Relaxed point defects in Ca5In2Sb6 (Pbam)

Each is one defect in a periodic cell, named by the atoms that it adds and removes. Nearby atoms may have rearranged, and its site needn't be the most stable one. Unless it was free, the lattice is the bulk crystal's, which may come from another functional.

Ca in place of one Sb atom (Ca31In12Sb35, charge +1), relaxed in r2SCAN+rVV10:
78
Lattice="-12.0851 0 0 0 0 -13.693 0 -14.2334 0" pbc="T T T"
Ca -8.217 -14.035 -13.688
Ca -4.946 -10.645 -13.661
Sb -8.176 -9.493 -13.665
Ca -2.147 -7.373 -13.665
Sb -4.087 -4.726 -13.67
Ca -7.125 -3.587 -13.662
Ca -0.059 -0.046 -13.688
Sb -2.013 -11.818 -13.612
Ca -6.051 -7.152 -13.608
Ca -1.1 -3.594 -13.549
Sb -5.574 -12.874 -11.419
Sb -10.332 -12.815 -11.409
In -7.966 -11.244 -11.392
In -1.381 -10.018 -11.396
Ca -10.249 -8.645 -11.401
Sb -4.104 -8.558 -11.41
Sb -0.124 -6.103 -11.421
Sb -7.984 -5.911 -11.412
In -10.169 -4.055 -11.411
In -4.118 -3.038 -11.416
Sb -6.539 -1.352 -11.397
Sb -1.897 -1.282 -11.414
Ca -1.1 -3.592 -9.281
Sb -2.014 -11.826 -9.185
Ca -4.943 -10.646 -9.167
Ca -2.137 -7.371 -9.16
Ca -6.058 -7.152 -9.211
Sb -4.089 -4.729 -9.163
Ca -8.22 -14.041 -9.119
Sb -8.186 -9.49 -9.122
Ca -7.126 -3.588 -9.146
Sb -10.136 -2.442 -9.114
Ca -3.927 -0.222 -9.092
Ca -0.058 -0.047 -9.139
Ca -11.112 -10.901 -8.907
Ca -10.026 -6.461 -8.872
Sb -5.648 -12.817 -6.869
In -2.044 -10.197 -6.882
Sb -4.28 -8.451 -6.873
Sb -11.711 -8.426 -6.91
In -4.078 -3.079 -6.872
Sb -6.483 -1.352 -6.857
Sb -1.817 -1.389 -6.875
Sb -10.272 -13.03 -6.799
In -8.106 -11.196 -6.833
Sb -7.813 -5.703 -6.808
Sb -0.486 -5.692 -6.84
In -10.104 -3.997 -6.757
Ca -0.093 -14.231 -4.564
Ca -8.13 -14.005 -4.555
Sb -2.006 -11.788 -4.559
Ca -11.046 -10.711 -4.571
Ca -4.996 -10.628 -4.568
Sb -8.073 -9.521 -4.557
Ca -2.196 -7.349 -4.568
Ca -6.055 -7.117 -4.569
Ca -9.965 -6.883 -4.562
Sb -4.089 -4.7 -4.566
Ca -7.096 -3.521 -4.56
Ca -1.124 -3.503 -4.556
Sb -10.127 -2.323 -4.555
Ca -3.935 -0.229 -4.577
In -10.097 -4.008 -2.359
Sb -10.268 -13.011 -2.329
Sb -5.642 -12.82 -2.28
In -8.094 -11.187 -2.278
Sb -4.28 -8.444 -2.263
Sb -7.801 -5.707 -2.314
Sb -0.476 -5.707 -2.298
In -4.079 -3.073 -2.265
Sb -1.83 -1.366 -2.264
In -2.052 -10.203 -2.234
Sb -11.713 -8.442 -2.228
Sb -6.486 -1.353 -2.246
Ca -10.015 -6.493 -0.263
Ca -11.112 -10.9 -0.216
Sb -10.137 -2.442 -0.009
Ca -3.927 -0.218 -0.043

Ca in place of one Sb atom (Ca31In12Sb35, charge +3), relaxed in r2SCAN+rVV10:
78
Lattice="-12.0851 0 0 0 0 -13.693 0 -14.2334 0" pbc="T T T"
Sb -1.998 -11.77 -13.67
Ca -4.939 -10.623 -13.656
Ca -7.833 -13.442 -13.556
Ca -11.03 -10.681 -13.624
Sb -8.029 -9.602 -13.645
Ca -2.14 -7.452 -13.564
Ca -6.064 -7.172 -13.644
Ca -9.956 -6.919 -13.63
Sb -4.04 -4.774 -13.637
Ca -6.949 -3.62 -13.608
Ca -1.125 -3.61 -13.615
Ca -3.877 -0.198 -13.619
Ca -0.098 -14.111 -13.457
In -10.081 -3.779 -11.881
Sb -7.914 -5.707 -11.456
Sb -10.204 -12.941 -11.369
Sb -11.691 -8.486 -11.383
Sb -4.273 -8.482 -11.361
Sb -0.33 -5.73 -11.411
In -4.094 -3.049 -11.385
Sb -1.81 -1.373 -11.361
Sb -6.518 -1.333 -11.419
Sb -5.558 -12.844 -11.335
In -8.003 -11.12 -11.254
In -2.022 -10.183 -11.345
Sb -10.13 -2.463 -9.284
Ca -6.063 -7.089 -9.167
Ca -9.993 -6.81 -9.196
Ca -8.198 -14.066 -9.083
Sb -1.965 -11.846 -9.097
Ca -11.001 -10.721 -9.107
Ca -4.969 -10.644 -9.052
Ca -2.155 -7.318 -9.143
Sb -4.076 -4.695 -9.107
Ca -7.135 -3.587 -9.15
Ca -1.086 -3.554 -9.11
Ca -3.897 -0.243 -9.077
Ca -12.065 -0.024 -9.08
Sb -8.049 -9.47 -9.031
In -10.097 -4.127 -6.983
Sb -11.682 -8.5 -6.878
Sb -7.835 -5.785 -6.851
Sb -10.26 -12.946 -6.8
Sb -5.591 -12.903 -6.804
In -8.007 -11.23 -6.843
In -2.018 -10.169 -6.846
Sb -4.257 -8.43 -6.849
Sb -0.445 -5.771 -6.836
In -4.07 -3.057 -6.818
Sb -6.495 -1.398 -6.832
Sb -1.813 -1.336 -6.807
Ca -9.951 -7.013 -4.69
Ca -8.106 -13.96 -4.596
Sb -1.963 -11.814 -4.55
Ca -11.018 -10.72 -4.585
Ca -4.943 -10.647 -4.561
Sb -8.025 -9.566 -4.572
Ca -2.185 -7.408 -4.629
Ca -7.121 -3.597 -4.564
Ca -1.14 -3.549 -4.57
Sb -10.163 -2.516 -4.61
Ca -0.008 0.001 -4.562
Ca -6.043 -7.138 -4.546
Sb -4.088 -4.701 -4.521
Ca -3.859 -0.229 -4.538
In -10.308 -4.511 -2.486
Sb -5.576 -12.88 -2.252
In -7.988 -11.158 -2.296
In -1.98 -10.159 -2.277
Sb -11.639 -8.496 -2.278
Sb -4.234 -8.454 -2.262
Sb -0.636 -5.864 -2.267
Sb -10.25 -12.955 -2.187
Sb -7.853 -5.738 -2.244
In -3.996 -3.097 -2.206
Sb -6.518 -1.376 -2.201
Sb -1.681 -1.364 -2.169
Ca -9.713 -1.676 -1.678

Ca in place of one Sb atom (Ca31In12Sb35, charge -1, atomic moments summing to 0.9 μB), relaxed in r2SCAN+rVV10:
78
Lattice="-12.0851 0 0 0 0 -13.693 0 -14.2334 0" pbc="T T T"
Ca -8.197 -14.048 -13.684
Ca -4.909 -10.628 -13.662
Sb -8.162 -9.5 -13.673
Sb -4.071 -4.731 -13.682
Ca -7.135 -3.611 -13.668
Sb -10.112 -2.429 -13.681
Ca -0.049 -0.05 -13.685
Sb -2.007 -11.831 -13.597
Ca -6.041 -7.152 -13.63
Ca -1.086 -3.567 -13.609
Sb -5.559 -12.865 -11.417
Sb -10.303 -12.841 -11.412
In -7.955 -11.24 -11.395
In -1.356 -10.016 -11.393
Ca -10.234 -8.628 -11.408
Sb -4.058 -8.526 -11.413
Sb -0.138 -6.111 -11.422
Sb -7.998 -5.941 -11.412
In -10.181 -4.081 -11.411
In -4.098 -3.055 -11.418
Sb -6.519 -1.364 -11.4
Sb -1.889 -1.289 -11.413
Sb -2.009 -11.839 -9.201
Ca -4.904 -10.627 -9.163
Ca -6.046 -7.154 -9.193
Sb -4.075 -4.731 -9.155
Ca -1.092 -3.56 -9.219
Ca -8.198 -14.049 -9.13
Sb -8.173 -9.497 -9.121
Ca -2.069 -7.364 -9.08
Ca -7.136 -3.611 -9.144
Sb -10.112 -2.426 -9.138
Ca -3.924 -0.205 -9.1
Ca -0.05 -0.05 -9.143
Ca -11.095 -10.932 -8.883
Ca -10.098 -6.519 -8.793
Sb -5.663 -12.808 -6.876
In -1.998 -10.227 -6.876
Sb -11.684 -8.604 -6.884
Sb -4.25 -8.451 -6.858
In -4.043 -3.066 -6.869
Sb -6.468 -1.364 -6.865
Sb -1.871 -1.262 -6.866
Sb -10.228 -13.113 -6.807
In -8.134 -11.201 -6.822
Sb -7.833 -5.71 -6.804
Sb -0.482 -5.531 -6.827
In -10.14 -3.965 -6.763
Ca -0.083 -14.221 -4.563
Ca -8.097 -14.012 -4.561
Sb -2.038 -11.829 -4.565
Ca -11.047 -10.759 -4.566
Ca -4.985 -10.618 -4.567
Sb -8.077 -9.516 -4.554
Ca -2.052 -7.334 -4.566
Ca -6.049 -7.113 -4.569
Ca -10.09 -6.886 -4.562
Sb -4.07 -4.7 -4.57
Ca -7.103 -3.533 -4.565
Ca -1.122 -3.431 -4.561
Sb -10.088 -2.282 -4.562
Ca -3.954 -0.204 -4.576
In -10.13 -3.966 -2.364
Sb -10.219 -13.102 -2.323
Sb -5.649 -12.814 -2.269
In -8.115 -11.198 -2.286
Sb -4.252 -8.449 -2.277
Sb -7.82 -5.708 -2.324
Sb -0.464 -5.546 -2.315
In -4.043 -3.064 -2.273
Sb -1.872 -1.257 -2.267
In -2.007 -10.239 -2.244
Sb -11.697 -8.615 -2.247
Sb -6.469 -1.367 -2.244
Ca -11.096 -10.931 -0.251
Ca -10.089 -6.528 -0.345
Ca -2.075 -7.371 -0.056
Ca -3.921 -0.205 -0.032

Ca in place of one Sb atom (Ca31In12Sb35, charge -3), loosely relaxed in r2SCAN+rVV10:
78
Lattice="-12.0851 0 0 0 0 -13.693 0 -14.2334 0" pbc="T T T"
Ca -7.582 -13.359 -13.638
Ca -11.017 -10.731 -13.605
Ca -4.889 -10.55 -13.592
Sb -8.036 -9.634 -13.632
Ca -2.055 -7.391 -13.569
Ca -6.06 -7.229 -13.643
Ca -9.997 -7.033 -13.59
Sb -4.022 -4.81 -13.62
Ca -1.069 -3.652 -13.593
Ca -0.151 -14.181 -13.436
In -9.947 -3.491 -11.963
Sb -7.232 -1.65 -11.781
Sb -8.006 -5.855 -11.477
In -4.499 -2.935 -11.519
Sb -10.225 -12.937 -11.388
Sb -4.182 -8.338 -11.353
Sb -0.135 -5.732 -11.443
Sb -2.046 -1.36 -11.398
Sb -5.484 -12.743 -11.284
In -7.894 -11.176 -11.25
In -2.098 -10.267 -11.348
Sb -11.797 -8.595 -11.343
Ca -7.283 -3.627 -9.298
Ca -8.149 -14.108 -9.232
Ca -2.129 -7.232 -9.209
Ca -6.093 -7.06 -9.182
Ca -10.035 -6.768 -9.199
Sb -4.15 -4.604 -9.207
Ca -1.122 -3.548 -9.214
Sb -10.192 -2.475 -9.157
Ca -10.984 -10.747 -9.093
Ca -4.954 -10.608 -9.103
Ca -0.004 -0.052 -9.11
Sb -1.966 -11.876 -9.049
Sb -8.062 -9.477 -9.037
Ca -3.927 -0.201 -9.021
Sb -11.653 -8.467 -6.852
Sb -4.194 -8.408 -6.887
Sb -7.893 -5.751 -6.859
Sb -0.458 -5.722 -6.865
Sb -6.538 -1.41 -6.896
Sb -10.224 -12.998 -6.799
In -7.998 -11.245 -6.826
In -1.959 -10.159 -6.831
In -10.113 -3.98 -6.816
In -4.115 -3.044 -6.844
Sb -1.823 -1.353 -6.769
Sb -5.59 -12.898 -6.745
Sb -1.932 -11.841 -4.553
Ca -10.964 -10.757 -4.562
Sb -8.038 -9.513 -4.6
Ca -2.147 -7.333 -4.623
Ca -6.028 -7.127 -4.624
Ca -10.009 -6.91 -4.583
Sb -4.073 -4.703 -4.565
Ca -8.018 -14.023 -4.48
Ca -4.889 -10.545 -4.529
Ca -1.096 -3.576 -4.507
Ca -12.04 -0.068 -4.487
Ca -7.174 -3.691 -4.421
Sb -10.124 -2.564 -4.353
Ca -3.965 -0.227 -4.387
Sb -5.377 -12.492 -2.258
In -7.863 -11.144 -2.335
In -2.024 -10.145 -2.287
Sb -11.634 -8.574 -2.268
Sb -4.118 -8.244 -2.267
Sb -7.914 -6.215 -2.327
Sb -0.523 -5.881 -2.298
Sb -10.2 -12.986 -2.152
In -4.076 -3.142 -2.197
Sb -6.508 -1.572 -2.207
Sb -1.724 -1.418 -2.144
In -10.114 -4.429 -1.993
Ca -9.459 -1.648 -1.295
Ca -7.06 -3.97 -0.176
Sb -2.009 -11.82 -0.015
Ca -4.071 -0.196 -0.043

Ca in place of one Sb atom (Ca31In12Sb35, charge +2, atomic moments summing to 0.5 μB), relaxed in r2SCAN+rVV10:
78
Lattice="-12.0851 0 0 0 0 -13.693 0 -14.2334 0" pbc="T T T"
Sb -1.99 -11.79 -13.665
Ca -4.93 -10.631 -13.661
Ca -6.076 -7.151 -13.673
Ca -1.069 -3.643 -13.688
Ca -11.026 -10.687 -13.609
Sb -8.017 -9.609 -13.644
Ca -2.135 -7.444 -13.565
Ca -9.951 -6.943 -13.61
Sb -4.031 -4.766 -13.649
Ca -6.945 -3.626 -13.608
Ca -3.869 -0.206 -13.626
Ca -0.073 -14.138 -13.469
Ca -7.829 -13.46 -13.544
In -10.055 -3.68 -11.907
Sb -10.199 -12.938 -11.361
In -2.026 -10.183 -11.352
Sb -11.697 -8.489 -11.366
Sb -4.276 -8.477 -11.373
Sb -7.918 -5.691 -11.45
Sb -0.311 -5.716 -11.433
In -4.077 -3.058 -11.395
Sb -1.794 -1.388 -11.384
Sb -6.496 -1.333 -11.407
Sb -5.542 -12.843 -11.336
In -7.995 -11.122 -11.251
Sb -10.116 -2.454 -9.261
Ca -2.144 -7.313 -9.155
Ca -6.068 -7.077 -9.179
Ca -9.998 -6.782 -9.192
Ca -8.197 -14.072 -9.069
Sb -1.96 -11.844 -9.098
Ca -11 -10.704 -9.095
Ca -4.968 -10.64 -9.061
Sb -4.068 -4.698 -9.117
Ca -7.136 -3.587 -9.142
Ca -1.064 -3.555 -9.134
Ca -3.885 -0.253 -9.083
Ca -12.062 -0.032 -9.083
Sb -8.048 -9.458 -9.035
In -10.08 -4.098 -6.965
In -2.013 -10.159 -6.851
Sb -11.671 -8.487 -6.853
Sb -4.277 -8.438 -6.858
Sb -0.437 -5.758 -6.853
Sb -10.265 -12.918 -6.807
Sb -5.597 -12.896 -6.816
In -8.009 -11.206 -6.833
Sb -7.839 -5.798 -6.844
In -4.065 -3.065 -6.828
Sb -6.489 -1.401 -6.819
Sb -1.807 -1.356 -6.817
Ca -2.21 -7.414 -4.674
Ca -8.126 -13.978 -4.614
Sb -1.965 -11.83 -4.568
Ca -11.023 -10.711 -4.573
Ca -4.948 -10.65 -4.568
Sb -8.038 -9.543 -4.559
Ca -9.982 -6.93 -4.621
Ca -7.151 -3.608 -4.55
Ca -1.128 -3.57 -4.561
Sb -10.172 -2.559 -4.585
Ca -3.86 -0.233 -4.558
Ca -12.079 -0.025 -4.579
Ca -6.067 -7.125 -4.514
Sb -4.1 -4.698 -4.53
Sb -5.561 -12.869 -2.261
In -7.984 -11.167 -2.3
In -1.96 -10.184 -2.284
Sb -11.616 -8.534 -2.258
Sb -4.221 -8.474 -2.266
Sb -0.734 -5.963 -2.32
Sb -10.251 -12.958 -2.189
Sb -7.926 -5.719 -2.237
In -10.453 -4.456 -2.245
In -3.993 -3.095 -2.216
Sb -6.503 -1.37 -2.203
Sb -1.701 -1.349 -2.19
Ca -9.656 -1.694 -1.719

Ca in place of one Sb atom (Ca31In12Sb35, charge -2, atomic moments summing to 0.4 μB), relaxed in r2SCAN+rVV10:
78
Lattice="-12.0851 0 0 0 0 -13.693 0 -14.2334 0" pbc="T T T"
Sb -2.014 -11.819 -13.691
Ca -4.91 -10.552 -13.682
Sb -4.027 -4.79 -13.653
Ca -1.041 -3.673 -13.689
Ca -7.66 -13.527 -13.648
Ca -11.012 -10.719 -13.589
Sb -8.038 -9.6 -13.628
Ca -2.086 -7.39 -13.573
Ca -6.074 -7.179 -13.646
Ca -9.988 -6.983 -13.58
Ca -0.114 -14.154 -13.463
In -9.895 -3.36 -11.956
Sb -6.692 -1.475 -11.509
Sb -10.175 -12.982 -11.378
In -2.072 -10.228 -11.367
Sb -4.221 -8.386 -11.368
Sb -7.984 -5.737 -11.446
Sb -0.196 -5.704 -11.438
In -4.23 -3.054 -11.433
Sb -1.899 -1.381 -11.405
Sb -5.488 -12.774 -11.34
In -7.927 -11.183 -11.287
Sb -11.763 -8.536 -11.344
Ca -2.129 -7.28 -9.2
Ca -6.095 -7.066 -9.195
Ca -10.02 -6.77 -9.199
Ca -7.188 -3.597 -9.176
Ca -1.085 -3.551 -9.177
Sb -10.149 -2.445 -9.177
Ca -8.168 -14.092 -9.092
Sb -1.971 -11.871 -9.091
Ca -10.981 -10.74 -9.106
Ca -4.966 -10.626 -9.107
Sb -8.055 -9.486 -9.064
Sb -4.089 -4.679 -9.121
Ca -3.937 -0.26 -9.083
Ca -12.078 -0.044 -9.093
Sb -4.243 -8.431 -6.886
Sb -0.449 -5.753 -6.871
In -10.094 -4.055 -6.89
Sb -10.239 -12.954 -6.792
Sb -5.595 -12.893 -6.803
In -8.001 -11.214 -6.825
In -1.996 -10.173 -6.85
Sb -11.667 -8.497 -6.847
Sb -7.87 -5.791 -6.841
In -4.106 -3.053 -6.812
Sb -6.526 -1.411 -6.777
Sb -1.833 -1.354 -6.793
Ca -2.197 -7.365 -4.66
Sb -1.956 -11.841 -4.565
Sb -8.045 -9.527 -4.571
Ca -6.054 -7.136 -4.566
Ca -10.019 -6.939 -4.574
Ca -8 -13.946 -4.464
Ca -10.992 -10.746 -4.548
Ca -4.913 -10.565 -4.521
Sb -4.11 -4.694 -4.527
Ca -1.125 -3.595 -4.522
Sb -10.173 -2.595 -4.49
Ca -12.06 -0.053 -4.531
Ca -7.219 -3.703 -4.386
Ca -3.96 -0.212 -4.445
Sb -5.414 -12.559 -2.276
In -7.866 -11.151 -2.295
In -2.016 -10.163 -2.288
Sb -4.132 -8.273 -2.264
Sb -7.958 -6.138 -2.283
Sb -0.622 -5.96 -2.345
Sb -10.235 -12.941 -2.163
Sb -11.63 -8.595 -2.241
In -4.12 -3.084 -2.197
Sb -1.736 -1.386 -2.176
In -10.267 -4.461 -2.05
Sb -6.644 -1.585 -2.143
Ca -9.671 -1.66 -1.62
Ca -7.076 -3.839 -0.072
Ca -4.041 -0.234 -0.027

In in place of one Sb atom (Ca30In13Sb35, charge +2), relaxed in r2SCAN+rVV10:
78
Lattice="-12.0851 0 0 0 0 -13.693 0 -14.2334 0" pbc="T T T"
Ca -4.969 -10.666 -13.69
Ca -6.033 -7.102 -13.683
Sb -4.041 -4.703 -13.682
Sb -8.099 -9.476 -13.611
Ca -1.088 -3.533 -13.629
Sb -10.254 -12.998 -11.412
Sb -5.596 -12.865 -11.414
In -8.032 -11.235 -11.397
In -1.985 -10.265 -11.43
In -11.536 -8.623 -11.357
Sb -4.188 -8.487 -11.418
Sb -0.245 -5.925 -11.428
Sb -7.782 -5.737 -11.411
In -10.04 -4.043 -11.402
In -4.061 -3.037 -11.413
Sb -6.488 -1.366 -11.406
Sb -1.842 -1.275 -11.412
Sb -8.115 -9.474 -9.185
Ca -1.084 -3.529 -9.199
Ca -8.173 -14.047 -9.117
Sb -1.95 -11.833 -9.116
Ca -10.957 -10.867 -9.09
Ca -4.967 -10.663 -9.138
Ca -2.177 -7.326 -9.079
Ca -6.043 -7.106 -9.145
Ca -9.907 -6.677 -9.062
Sb -4.046 -4.702 -9.143
Ca -7.086 -3.568 -9.115
Sb -10.113 -2.448 -9.103
Ca -3.927 -0.256 -9.113
Ca -0.006 -0.048 -9.125
Sb -11.667 -8.46 -6.953
Sb -5.623 -12.824 -6.865
In -8.067 -11.152 -6.868
In -2.011 -10.151 -6.856
Sb -4.274 -8.46 -6.863
Sb -0.417 -5.745 -6.858
In -4.036 -3.056 -6.852
Sb -1.799 -1.332 -6.857
Sb -10.253 -12.965 -6.829
Sb -7.809 -5.755 -6.823
In -10.066 -4.053 -6.8
Sb -6.453 -1.351 -6.839
Ca -8.141 -13.991 -4.558
Sb -1.967 -11.794 -4.577
Ca -10.996 -10.723 -4.572
Ca -4.979 -10.641 -4.57
Sb -8.041 -9.518 -4.56
Ca -2.183 -7.327 -4.579
Ca -6.045 -7.111 -4.57
Ca -9.934 -6.88 -4.553
Sb -4.058 -4.699 -4.564
Ca -7.096 -3.554 -4.559
Ca -1.089 -3.502 -4.557
Sb -10.108 -2.39 -4.553
Ca -3.909 -0.22 -4.567
Ca -0.02 0.001 -4.561
Sb -10.25 -12.943 -2.296
Sb -5.608 -12.828 -2.28
In -2.014 -10.149 -2.299
Sb -4.275 -8.455 -2.282
Sb -7.805 -5.756 -2.3
Sb -0.412 -5.757 -2.294
In -10.067 -4.06 -2.312
In -4.038 -3.056 -2.28
Sb -6.454 -1.35 -2.272
Sb -1.809 -1.32 -2.275
In -8.052 -11.146 -2.243
Sb -11.662 -8.473 -2.172
Ca -2.167 -7.341 -0.055
Ca -9.892 -6.699 -0.061
Ca -8.171 -14.045 -0.008
Sb -1.958 -11.84 -0.049
Ca -10.972 -10.857 -0.027
Ca -7.085 -3.568 -0.009
Sb -10.116 -2.452 -0.006
Ca -3.928 -0.258 -0.006
Ca -0.003 -0.049 -0.007

In in place of one Sb atom (Ca30In13Sb35, charge -2), relaxed in r2SCAN+rVV10:
78
Lattice="-12.0851 0 0 0 0 -13.693 0 -14.2334 0" pbc="T T T"
Ca -4.949 -10.653 -13.675
Ca -2.09 -7.365 -13.653
Ca -6.039 -7.127 -13.68
Ca -9.962 -6.912 -13.664
Sb -4.067 -4.708 -13.689
Ca -7.133 -3.588 -13.691
Sb -10.117 -2.398 -13.674
Sb -2.002 -11.818 -13.645
Ca -11.03 -10.67 -13.65
Ca -1.084 -3.534 -13.638
Sb -10.264 -12.958 -11.409
Sb -5.63 -12.874 -11.41
In -8.054 -11.184 -11.409
In -1.834 -10.019 -11.4
In -11.535 -8.467 -11.381
Sb -4.286 -8.487 -11.412
Sb -7.833 -5.763 -11.408
Sb -0.399 -5.73 -11.433
In -10.122 -4.079 -11.405
In -4.069 -3.037 -11.413
Sb -6.51 -1.383 -11.408
Sb -1.863 -1.249 -11.407
Sb -2.015 -11.83 -9.189
Ca -11.044 -10.672 -9.152
Ca -2.077 -7.368 -9.192
Ca -1.083 -3.538 -9.197
Ca -0.017 -14.218 -9.122
Ca -8.185 -14.014 -9.123
Ca -4.956 -10.652 -9.145
Sb -8.021 -9.539 -9.121
Ca -6.037 -7.125 -9.138
Ca -9.961 -6.898 -9.13
Sb -4.063 -4.709 -9.139
Ca -7.131 -3.591 -9.128
Sb -10.117 -2.403 -9.126
Ca -3.922 -0.203 -9.114
In -1.967 -10.209 -6.891
Sb -4.202 -8.445 -6.856
Sb -0.444 -5.727 -6.872
In -10.121 -4.063 -6.85
In -4.064 -3.064 -6.851
Sb -10.277 -12.919 -6.844
Sb -5.618 -12.869 -6.837
In -8.038 -11.18 -6.848
Sb -11.651 -8.505 -6.822
Sb -7.867 -5.793 -6.839
Sb -6.493 -1.388 -6.838
Sb -1.823 -1.326 -6.848
Ca -8.188 -14.014 -4.567
Sb -1.971 -11.817 -4.572
Ca -11.02 -10.681 -4.561
Ca -4.949 -10.638 -4.567
Sb -8.023 -9.53 -4.563
Ca -2.084 -7.377 -4.574
Ca -6.034 -7.13 -4.563
Ca -9.989 -6.9 -4.554
Sb -4.062 -4.717 -4.565
Ca -7.132 -3.598 -4.563
Ca -1.081 -3.547 -4.568
Sb -10.12 -2.424 -4.55
Ca -3.901 -0.226 -4.567
Ca -0.005 -0.002 -4.562
Sb -10.271 -12.913 -2.28
Sb -5.597 -12.868 -2.292
In -8.023 -11.187 -2.283
In -1.969 -10.209 -2.251
Sb -11.651 -8.515 -2.267
Sb -4.205 -8.447 -2.277
Sb -7.866 -5.791 -2.279
Sb -0.444 -5.739 -2.286
In -10.124 -4.065 -2.256
In -4.063 -3.059 -2.279
Sb -6.491 -1.376 -2.285
Sb -1.821 -1.325 -2.275
Ca -0.018 -14.215 -0.002
Ca -8.181 -14.011 0.001
Sb -8.014 -9.545 -0.009
Ca -3.913 -0.198 -0.005

In in place of one Sb atom (Ca30In13Sb35, charge +1, atomic moments summing to 0.4 μB), relaxed in r2SCAN+rVV10:
78
Lattice="-12.0851 0 0 0 0 -13.693 0 -14.2334 0" pbc="T T T"
Sb -1.955 -11.822 -13.69
Ca -4.956 -10.663 -13.681
Ca -6.036 -7.11 -13.684
Sb -4.057 -4.699 -13.686
Sb -8.057 -9.505 -13.648
Ca -1.094 -3.527 -13.627
Sb -10.244 -13.001 -11.411
Sb -5.599 -12.873 -11.418
In -8.028 -11.222 -11.403
In -1.916 -10.151 -11.412
In -11.524 -8.558 -11.386
Sb -4.231 -8.48 -11.416
Sb -0.297 -5.87 -11.426
Sb -7.793 -5.744 -11.409
In -10.067 -4.059 -11.406
In -4.066 -3.035 -11.413
Sb -6.494 -1.373 -11.403
Sb -1.847 -1.271 -11.413
Sb -8.067 -9.506 -9.156
Ca -1.092 -3.526 -9.203
Ca -8.172 -14.044 -9.118
Sb -1.959 -11.825 -9.141
Ca -10.955 -10.84 -9.121
Ca -4.959 -10.661 -9.148
Ca -2.184 -7.327 -9.121
Ca -6.043 -7.113 -9.14
Ca -9.886 -6.746 -9.093
Sb -4.06 -4.699 -9.14
Ca -7.103 -3.574 -9.116
Sb -10.119 -2.439 -9.113
Ca -3.917 -0.227 -9.12
Ca -0.011 -0.034 -9.126
Sb -11.663 -8.459 -6.956
Sb -5.607 -12.84 -6.857
In -8.044 -11.171 -6.859
In -1.999 -10.166 -6.868
Sb -4.254 -8.457 -6.859
Sb -0.434 -5.748 -6.867
In -4.047 -3.055 -6.85
Sb -1.802 -1.337 -6.858
Sb -10.256 -12.954 -6.834
Sb -7.827 -5.767 -6.823
In -10.086 -4.062 -6.819
Sb -6.465 -1.358 -6.837
Ca -8.155 -14.012 -4.557
Sb -1.955 -11.792 -4.57
Ca -10.99 -10.72 -4.572
Ca -4.968 -10.642 -4.569
Sb -8.036 -9.526 -4.56
Ca -2.178 -7.337 -4.575
Ca -6.042 -7.119 -4.567
Ca -9.942 -6.886 -4.555
Sb -4.062 -4.703 -4.565
Ca -7.107 -3.564 -4.559
Ca -1.093 -3.51 -4.559
Sb -10.116 -2.409 -4.554
Ca -3.898 -0.213 -4.57
Ca -0.014 -0.005 -4.564
Sb -10.255 -12.935 -2.292
Sb -5.596 -12.844 -2.289
In -8.032 -11.166 -2.258
In -2 -10.166 -2.273
Sb -4.255 -8.455 -2.282
Sb -7.823 -5.769 -2.297
Sb -0.427 -5.759 -2.286
In -10.085 -4.068 -2.294
In -4.045 -3.053 -2.282
Sb -6.462 -1.359 -2.274
Sb -1.81 -1.324 -2.276
Sb -11.659 -8.472 -2.164
Ca -8.169 -14.042 -0.006
Ca -10.956 -10.834 0
Ca -2.184 -7.333 -0.021
Ca -9.876 -6.761 -0.025
Ca -7.102 -3.574 -0.006
Sb -10.12 -2.439 -0.001
Ca -3.916 -0.225 -0.009
Ca -0.008 -0.034 -0.006

In in place of one Sb atom (Ca30In13Sb35, charge -1, atomic moments summing to 0.4 μB), relaxed in r2SCAN+rVV10:
78
Lattice="-12.0851 0 0 0 0 -13.693 0 -14.2334 0" pbc="T T T"
Ca -4.953 -10.652 -13.674
Ca -2.142 -7.35 -13.654
Ca -6.04 -7.126 -13.676
Ca -9.919 -6.876 -13.672
Sb -4.074 -4.703 -13.688
Ca -7.129 -3.58 -13.689
Sb -10.126 -2.412 -13.684
Sb -1.989 -11.809 -13.646
Ca -11.002 -10.726 -13.648
Ca -1.093 -3.534 -13.623
Sb -10.254 -12.975 -11.407
Sb -5.623 -12.873 -11.414
In -8.046 -11.189 -11.406
In -1.845 -10.023 -11.41
In -11.503 -8.483 -11.396
Sb -4.287 -8.487 -11.412
Sb -7.822 -5.755 -11.406
Sb -0.383 -5.77 -11.424
In -10.114 -4.077 -11.406
In -4.076 -3.032 -11.414
Sb -6.51 -1.378 -11.401
Sb -1.864 -1.254 -11.412
Sb -1.994 -11.811 -9.178
Ca -11.008 -10.724 -9.161
Ca -2.139 -7.351 -9.18
Ca -1.091 -3.534 -9.21
Ca -0.022 -14.231 -9.124
Ca -8.18 -14.025 -9.118
Ca -4.957 -10.65 -9.149
Sb -8.023 -9.54 -9.117
Ca -6.039 -7.126 -9.14
Ca -9.922 -6.869 -9.134
Sb -4.07 -4.705 -9.143
Ca -7.127 -3.581 -9.123
Sb -10.123 -2.415 -9.123
Ca -3.915 -0.203 -9.122
In -1.985 -10.187 -6.882
Sb -11.654 -8.47 -6.868
Sb -4.227 -8.447 -6.851
Sb -0.458 -5.745 -6.873
In -4.065 -3.062 -6.855
Sb -1.814 -1.343 -6.853
Sb -10.277 -12.916 -6.844
Sb -5.604 -12.867 -6.847
In -8.027 -11.186 -6.843
Sb -7.857 -5.786 -6.839
In -10.117 -4.071 -6.845
Sb -6.489 -1.377 -6.829
Ca -8.187 -14.018 -4.56
Sb -1.964 -11.804 -4.57
Ca -11.004 -10.7 -4.563
Ca -4.956 -10.646 -4.566
Sb -8.025 -9.53 -4.559
Ca -2.128 -7.362 -4.571
Ca -6.041 -7.124 -4.563
Ca -9.963 -6.894 -4.555
Sb -4.069 -4.711 -4.566
Ca -7.129 -3.591 -4.559
Ca -1.095 -3.539 -4.564
Sb -10.127 -2.429 -4.553
Ca -3.902 -0.221 -4.569
Ca -0.009 -0.003 -4.563
Sb -10.276 -12.91 -2.28
Sb -5.599 -12.866 -2.292
In -8.023 -11.187 -2.279
In -1.987 -10.191 -2.252
Sb -4.225 -8.446 -2.279
Sb -7.854 -5.787 -2.28
Sb -0.452 -5.756 -2.28
In -10.114 -4.074 -2.265
In -4.066 -3.058 -2.28
Sb -6.489 -1.374 -2.282
Sb -1.818 -1.336 -2.278
Sb -11.655 -8.482 -2.236
Ca -0.02 -14.229 -0.002
Ca -8.179 -14.024 0
Sb -8.023 -9.541 -0.003
Ca -3.914 -0.197 -0.008
